Relaxed surfaces of Cd3Te2S (P31m)

Miller indices refer to the conventional cell with roughly a = 7.8 Å, c = 7.3 Å. A slab's termination, or an adsorbate's site, needn't be the most stable one. Unless it was free, the lattice is the bulk crystal's, which may come from another functional.

A (10-10) slab (12 Cd, 4 S and 8 Te atoms), relaxed in r2SCAN:
24
Lattice="7.3257 0 0 0 7.7416 0 0 0 25.8918" pbc="T T F"
Te 0.901 6.597 6.862
S 4.571 3.845 7.528
Cd 6.953 4.374 7.848
Cd 3.369 5.97 7.888
Cd 0.136 7.686 9.335
Te 0.978 2.634 9.567
Cd 3.846 2.742 9.669
Te 4.633 7.729 9.685
Te 0.984 6.415 11.755
S 4.628 3.839 11.875
Cd 7.194 3.82 11.892
Cd 3.827 6.296 12.028
Cd 3.827 2.425 13.863
S 4.628 7.71 14.017
Cd 7.194 7.691 14
Te 0.984 2.545 14.137
Te 4.633 3.858 16.206
Cd 3.846 6.612 16.223
Te 0.978 6.504 16.325
Cd 0.136 3.815 16.557
Cd 6.953 0.503 18.043
Cd 3.369 2.1 18.003
S 4.571 7.715 18.364
Te 0.901 2.726 19.03

A (11-20) slab (18 Cd, 6 S and 12 Te atoms), relaxed in r2SCAN with the first 12 atoms held:
36
Lattice="7.3257 0 0 0 13.4088 0 0 0 23.5093" pbc="T T F"
S 4.54 2.235 11.061
Cd 7.09 2.235 11.061
Cd 0.063 6.704 11.061
Te 4.559 6.704 11.061
S 4.54 11.174 11.061
Cd 7.09 11.174 11.061
Cd 3.778 0 12.156
Te 0.935 0 12.28
Cd 3.778 4.301 12.449
Te 0.935 4.408 12.387
Te 0.935 9.001 12.387
Cd 3.778 9.108 12.449
Te 4.221 0 7.072
S 4.296 4.468 7.275
S 4.296 8.941 7.275
Cd 6.828 0 7.739
Cd 6.652 4.482 7.779
Cd 6.652 8.927 7.779
Te 0.858 6.704 8.314
Cd 3.748 6.704 8.314
Te 0.86 2.294 8.429
Te 0.86 11.115 8.429
Cd 3.773 2.355 8.582
Cd 3.773 11.054 8.582
Te 4.63 0 14.867
S 4.578 4.509 14.874
S 4.578 8.899 14.874
Cd 0.225 0 15.048
Cd 7.238 4.47 15.062
Cd 7.238 8.938 15.062
Cd 3.335 6.704 15.376
Cd 3.301 2.413 15.554
Cd 3.301 10.996 15.554
Te 0.845 6.704 16.496
Te 0.796 2.277 16.591
Te 0.796 11.132 16.591

A (21-30) slab (30 Cd, 10 S and 20 Te atoms), relaxed in r2SCAN with the first 24 atoms held:
60
Lattice="7.3257 0 0 0 20.4823 0 0 0 27.1778" pbc="T T F"
S 4.54 2.926 11.413
Cd 7.09 2.926 11.413
Te 0.935 9.821 11.437
Cd 3.778 9.938 11.477
Te 0.935 5.31 12.305
S 4.54 19.019 12.258
Cd 7.09 19.019 12.258
Cd 3.778 5.217 12.386
Cd 3.778 0.938 12.911
Te 0.935 0.962 13.033
Cd 0.063 14.63 13.103
Te 4.559 14.63 13.103
S 4.54 10.241 13.947
Cd 7.09 10.241 13.947
Te 0.935 17.136 13.971
Cd 3.778 17.253 14.011
S 4.54 5.852 14.792
Cd 7.09 5.852 14.792
Te 0.935 12.626 14.839
Cd 3.778 12.532 14.92
Cd 3.778 8.254 15.445
Cd 0.063 1.463 15.637
Te 4.559 1.463 15.637
Te 0.935 8.277 15.567
S 4.415 4.292 7.365
Te 0.79 7.164 7.717
Cd 6.769 4.78 7.819
Te 4.28 20.373 7.89
Cd 3.25 6.18 8.423
Cd 6.88 0.188 8.555
Te 0.886 2.587 8.801
Cd 3.804 2.428 8.977
S 4.35 16.084 8.958
Cd 6.708 16.226 9.443
Te 0.887 18.518 9.679
S 4.412 11.699 9.774
Cd 3.795 18.391 9.85
Cd 6.773 11.824 10.273
Cd 0.106 7.302 10.446
Te 0.916 14.146 10.409
Cd 3.809 14.077 10.394
Te 4.574 7.317 10.647
S 4.577 17.532 16.427
Cd 3.751 4.083 16.504
Te 0.896 3.987 16.581
Cd 7.236 17.633 16.609
Cd 3.284 19.689 16.755
S 4.585 13.272 17.238
Cd 3.323 15.495 17.341
Cd 7.241 13.268 17.437
Te 0.76 20.096 17.662
Te 4.629 8.914 18.071
Cd 0.225 8.928 18.266
Cd 3.29 11.379 18.321
Te 0.841 15.721 18.448
Cd 6.862 5.15 18.73
S 4.487 4.533 18.868
Cd 3.28 6.662 19.151
Te 0.794 11.43 19.383
Te 0.813 7.006 20.277
